Relaxed crystal structures

NaMgH3 (R-3), relaxed in r2SCAN:
{"group": "R-3", "cell": {"a": 5.245, "c": 14.925}, "sites": [["Na", "6c", 0, 0, 0.3657], ["Mg", "6c", 0, 0, 0.1566], ["H", "18f", 0.3174, 0.0392, 0.2397]]}

NaMgH3 (Fd-3m), relaxed in r2SCAN:
{"group": "Fd-3m", "origin": 2, "cell": {"a": 9.905}, "sites": [["Mg", "16c", 0, 0, 0], ["Na", "16d", 0.5, 0.5, 0.5], ["H", "48f", 0.3366, 0.125, 0.125]]}

LiMgH3 (R32), relaxed in r2SCAN:
{"group": "R32", "cell": {"a": 4.948, "c": 13.438}, "sites": [["Mg", "6c", 0, 0, 0.1028], ["Li", "6c", 0, 0, 0.3922], ["H", "9d", 0.2928, 0, 0], ["H", "9e", 0.6902, 0, 0.5]]}
